Relaxed structures: P63/mmc BaAgP(0001) on I4/mmm Sm2O2Te(101)

6 cells of BaAgP(0001) on 4 of Sm2O2Te(101), with [2-1-10] along [13-1]; the film is strained by +3.2% and −1.6% in the plane and −0.5% along its normal. The learned potential PET-MAD placed the film on the substrate, for up to three pairs of terminations. DFT then relaxed up to 6 Å on each side of the interface, with the rest of the substrate held and the rest of the film rigid, and the same atoms of each slab alone.

The interface (30 Ag, 30 Ba, 40 O, 30 P, 40 Sm and 20 Te atoms), relaxed in r2SCAN+rVV10:
190
Lattice="-5.9871 6.6445 0 -9.9785 -6.6445 0 0 0 53.76" pbc="T T F"
Sm -9.977 -6.23 7.01
O -7.982 -5.298 7.029
Sm -11.973 0.414 7.01
Sm -7.982 0.414 7.01
Sm -3.99 0.414 7.01
O -9.978 1.346 7.029
O -5.987 1.346 7.029
O -1.995 1.346 7.029
Te -13.975 -1.943 7.941
Te -9.983 -1.943 7.941
Te -5.992 -1.943 7.941
Te -7.987 4.701 7.941
O -9.978 -5.495 8.967
O -11.974 1.149 8.967
O -7.983 1.149 8.967
O -3.991 1.149 8.967
Sm -7.983 -4.475 9.141
Sm -9.979 2.169 9.141
Sm -5.987 2.169 9.141
Sm -1.996 2.169 9.141
Sm -11.975 -0.506 10.482
Sm -7.983 -0.506 10.482
Sm -3.992 -0.506 10.482
Sm -5.987 6.138 10.482
O -13.97 0.574 10.751
O -9.978 0.574 10.751
O -5.987 0.574 10.751
O -1.995 0.574 10.751
Te -9.978 -3.048 11.635
Te -5.987 -3.048 11.635
Te -7.983 3.596 11.635
Te -3.991 3.596 11.635
O -11.974 -0.025 12.586
O -7.983 -0.025 12.586
O -3.991 -0.025 12.586
O -5.987 6.619 12.586
Sm -13.97 1.059 12.928
Sm -9.978 1.059 12.928
Sm -5.987 1.059 12.928
Sm -1.996 1.059 12.928
Sm -11.974 -1.709 14.149
Sm -7.983 -1.709 14.149
Sm -3.991 -1.709 14.149
Sm -5.987 4.936 14.149
O -13.97 -0.625 14.49
O -9.978 -0.625 14.49
O -5.987 -0.625 14.49
O -1.996 -0.625 14.49
Te -9.978 -4.247 15.442
Te -11.974 2.398 15.442
Te -7.983 2.398 15.442
Te -3.991 2.398 15.442
O -11.974 -1.224 16.393
O -7.983 -1.224 16.393
O -3.991 -1.224 16.393
O -5.987 5.42 16.393
Sm -13.97 -0.14 16.735
Sm -9.978 -0.14 16.735
Sm -5.987 -0.14 16.735
Sm -1.996 -0.14 16.735
Sm -11.974 -2.908 17.956
Sm -7.983 -2.908 17.956
Sm -9.979 3.737 17.956
Sm -5.987 3.737 17.956
O -13.97 -1.824 18.297
O -9.978 -1.824 18.297
O -5.987 -1.824 18.297
O -7.983 4.821 18.297
Te -9.978 -5.446 19.249
Te -11.974 1.199 19.249
Te -7.983 1.199 19.249
Te -3.991 1.199 19.249
O -11.994 -2.431 20.21
O -7.997 -2.435 20.188
O -3.971 -2.422 20.194
O -5.978 4.227 20.201
Sm -13.968 -1.309 20.536
Sm -9.991 -1.324 20.523
Sm -5.988 -1.334 20.5
Sm -1.992 -1.32 20.517
Sm -11.983 -4.032 21.837
Sm -8.001 -4.047 21.818
Sm -9.946 2.539 21.797
Sm -5.999 2.576 21.793
O -5.963 -3.039 22.022
O -10.008 -2.979 22.13
O -7.956 3.664 22.088
O -4.019 3.665 22.15
Te -8.031 -0.027 22.831
Te -15.895 -0.003 23.08
Te -11.996 0.021 23.065
Te -3.954 0.002 23.057
O -7.968 -3.291 23.978
O -9.942 3.201 23.992
O -12.004 -3.402 24.071
O -6.02 3.101 24.093
Sm -5.872 -2.361 24.156
Sm -10.003 -2.273 24.32
Sm -7.998 4.205 24.309
Sm -4.047 4.22 24.337
Ba -6.346 0.893 25.478
Ba -1.836 1.197 25.631
Ba -7.576 -5.025 25.775
Ag -10.323 2.289 26.694
P -5.846 -2.413 27.145
Ag -8.252 -1.611 27.141
Ag -5.441 5.854 27.088
P -9.981 -3.454 27.192
P -7.685 5.08 27.246
Ag -4.037 -0.677 27.256
Ag -12.465 -2.894 27.432
P -4.316 1.94 27.597
P -8.625 0.853 27.682
Ag -6.779 2.838 27.651
P -13.14 -0.564 27.788
Ba -10.577 -1.003 29.513
Ba -7.625 -4.438 29.568
Ba -1.853 1.083 29.592
Ba -6.277 0.011 29.657
Ba -9.345 3.336 29.668
Ba -4.895 4.357 29.845
P -9.494 -6.275 31.852
Ag -10.041 -3.693 31.855
P -12.487 -2.953 31.852
Ag -5.717 -2.586 31.855
P -8.163 -1.845 31.852
P -3.839 -0.738 31.852
Ag -13.035 -0.371 31.855
Ag -8.711 0.737 31.855
P -11.157 1.477 31.852
Ag -4.387 1.844 31.855
P -6.833 2.584 31.852
Ag -7.38 5.166 31.855
Ba -7.601 -4.433 34.059
Ba -10.594 -1.111 34.059
Ba -6.27 -0.003 34.059
Ba -1.946 1.104 34.059
Ba -9.264 3.319 34.059
Ba -4.94 4.426 34.059
Ag -9.485 -6.279 36.265
P -10.03 -3.697 36.265
Ag -12.478 -2.957 36.265
P -5.707 -2.589 36.265
Ag -8.154 -1.85 36.265
Ag -3.83 -0.742 36.265
P -13.024 -0.374 36.265
P -8.7 0.733 36.265
Ag -11.148 1.472 36.265
P -4.376 1.841 36.265
Ag -6.824 2.58 36.265
P -7.369 5.163 36.265
Ba -7.601 -4.432 38.471
Ba -10.594 -1.11 38.471
Ba -6.27 -0.002 38.471
Ba -1.946 1.105 38.471
Ba -9.264 3.32 38.471
Ba -4.94 4.428 38.471
P -9.494 -6.275 40.676
Ag -10.041 -3.693 40.679
P -12.487 -2.953 40.676
Ag -5.717 -2.586 40.679
P -8.163 -1.845 40.676
P -3.839 -0.738 40.676
Ag -13.035 -0.371 40.679
Ag -8.711 0.737 40.679
P -11.157 1.477 40.676
Ag -4.387 1.844 40.679
P -6.833 2.584 40.676
Ag -7.38 5.166 40.679
Ba -7.648 -4.422 42.901
Ba -10.551 -1.128 42.864
Ba -6.317 0.007 42.901
Ba -1.903 1.087 42.864
Ba -9.22 3.302 42.864
Ba -4.987 4.437 42.901
P -5.668 -2.601 44.865
P -12.985 -0.386 44.865
P -4.337 1.828 44.865
Ag -12.587 -2.924 45.011
Ag -3.939 -0.709 45.011
Ag -11.256 1.506 45.011
P -10.048 -3.693 45.255
Ag -8.026 -1.896 45.264
Ag -15.343 0.318 45.264
P -8.718 0.736 45.255
Ag -6.695 2.533 45.264
P -7.387 5.166 45.255
Ba -10.693 -1.08 46.912
Ba -2.045 1.135 46.912
Ba -9.363 3.35 46.912

The strained slab of P63/mmc BaAgP(0001) alone (30 Ag, 30 Ba and 30 P atoms), relaxed in r2SCAN+rVV10:
90
Lattice="-5.9871 6.6445 0 -9.9785 -6.6445 0 0 0 34.56" pbc="T T F"
Ba -7.548 -4.57 6.625
Ba -6.467 0.095 6.641
Ba -1.994 1.032 6.646
P -10.098 -3.75 8.323
Ag -12.516 -2.734 8.253
P -5.819 -2.61 8.33
P -4.423 1.82 8.343
Ag -8.38 -1.848 8.413
Ag -3.891 -0.976 8.402
Ag -10.991 1.434 8.403
Ag -6.839 2.801 8.376
Ag -15.449 0.179 8.514
P -12.998 -0.284 8.62
P -8.638 0.746 8.679
P -7.419 5.224 8.656
Ba -7.611 -4.431 10.682
Ba -10.629 -1.109 10.672
Ba -6.271 -0.005 10.684
Ba -1.988 1.12 10.665
Ba -9.268 3.297 10.674
Ba -4.924 4.387 10.657
P -9.509 -6.274 12.876
Ag -10.057 -3.692 12.878
P -12.503 -2.952 12.876
Ag -5.733 -2.585 12.878
P -8.179 -1.845 12.876
P -3.855 -0.737 12.876
Ag -13.05 -0.37 12.878
Ag -8.726 0.737 12.878
P -11.173 1.478 12.876
Ag -4.402 1.845 12.878
P -6.849 2.585 12.876
Ag -7.396 5.167 12.878
Ba -7.616 -4.432 15.083
Ba -10.61 -1.11 15.083
Ba -6.286 -0.002 15.083
Ba -1.962 1.105 15.083
Ba -9.279 3.32 15.083
Ba -4.955 4.427 15.083
Ag -9.501 -6.279 17.288
P -10.046 -3.696 17.288
Ag -12.494 -2.956 17.288
P -5.722 -2.588 17.288
Ag -8.17 -1.849 17.288
Ag -3.846 -0.742 17.288
P -13.04 -0.373 17.288
P -8.716 0.734 17.288
Ag -11.164 1.473 17.288
P -4.392 1.841 17.288
Ag -6.839 2.581 17.288
P -7.385 5.164 17.288
Ba -7.616 -4.431 19.495
Ba -10.61 -1.109 19.495
Ba -6.286 -0.001 19.495
Ba -1.962 1.106 19.495
Ba -9.279 3.321 19.495
Ba -4.955 4.428 19.495
P -9.509 -6.274 21.7
Ag -10.057 -3.692 21.702
P -12.503 -2.952 21.7
Ag -5.733 -2.585 21.702
P -8.179 -1.845 21.7
P -3.855 -0.737 21.7
Ag -13.05 -0.37 21.702
Ag -8.726 0.737 21.702
P -11.173 1.478 21.7
Ag -4.402 1.845 21.702
P -6.849 2.585 21.7
Ag -7.396 5.167 21.702
Ba -7.663 -4.422 23.925
Ba -10.567 -1.127 23.888
Ba -6.333 0.008 23.925
Ba -1.919 1.088 23.888
Ba -9.236 3.303 23.888
Ba -5.003 4.438 23.925
P -5.683 -2.6 25.889
P -13.001 -0.385 25.889
P -4.353 1.829 25.889
Ag -12.602 -2.923 26.034
Ag -3.954 -0.708 26.034
Ag -11.272 1.507 26.034
P -10.064 -3.692 26.278
Ag -8.041 -1.895 26.288
Ag -15.359 0.319 26.288
P -8.733 0.737 26.278
Ag -6.711 2.534 26.288
P -7.403 5.167 26.278
Ba -10.709 -1.079 27.935
Ba -2.061 1.136 27.935
Ba -9.379 3.351 27.935
